Relaxed structures from a DFT study of gaseous RuH2(CO)3; name: tricarbonyldihydridoruthenium

They can include metastable forms and fragments. An ion may have rearranged or come apart. Learned potentials proposed many of the starting structures.

The cation of RuH2(CO)3 (3 C, 2 H, 3 O and 1 Ru atoms, charge +1, doublet), relaxed in ωB97X-D3(BJ):
9
pbc="F F F"
Ru -0.064 -0.131 -0.061
H -0.472 -1.826 -0.639
H -1.121 -1.407 -0.854
C 0.767 0.271 -1.837
O 1.235 0.502 -2.829
C 0.731 1.485 0.686
O 1.188 2.416 1.115
C -0.9 -0.543 1.712
O -1.364 -0.767 2.707

The anion of RuH2(CO)3 (3 C, 2 H, 3 O and 1 Ru atoms, charge -1, doublet), relaxed in ωB97X-D3(BJ):
9
pbc="F F F"
Ru 0.242 0.025 0.074
H 1.663 0.594 -0.592
H -0.431 0.409 -1.32
C -1.428 -0.594 0.729
O -2.47 -0.957 1.075
C 0.129 1.819 0.712
O 0.091 2.933 1.018
C 0.892 -1.634 -0.606
O 1.312 -2.595 -1.09
